Relaxed structures from a DFT study of a free-standing 3.1 nm thick (100) film of Au (Fm-3m); 15 atomic layers

They can include metastable forms, forms that only their symmetry keeps from distorting, and reference structures, such as a clean host or a free molecule. Many lattices were held, and may come from another functional.

A film (15 Au atoms), relaxed in PBEsol:
15
Lattice="2.9184 0 0 0 2.9184 0 0 0 43.9" pbc="T T F"
Au 0 0 7.908
Au 1.459 1.459 9.872
Au 0 0 11.879
Au 1.459 1.459 13.889
Au 0 0 15.905
Au 1.459 1.459 17.917
Au 0 0 19.933
Au 1.459 1.459 21.95
Au 0 0 23.967
Au 1.459 1.459 25.983
Au 0 0 27.995
Au 1.459 1.459 30.011
Au 0 0 32.021
Au 1.459 1.459 34.028
Au 0 0 35.992

A film (15 Au atoms), relaxed in r2SCAN:
15
Lattice="2.9184 0 0 0 2.9184 0 0 0 43.9" pbc="T T F"
Au 0 0 7.582
Au 1.459 1.459 9.604
Au 0 0 11.661
Au 1.459 1.459 13.718
Au 0 0 15.777
Au 1.459 1.459 17.835
Au 0 0 19.892
Au 1.459 1.459 21.95
Au 0 0 24.008
Au 1.459 1.459 26.065
Au 0 0 28.123
Au 1.459 1.459 30.182
Au 0 0 32.239
Au 1.459 1.459 34.296
Au 0 0 36.318
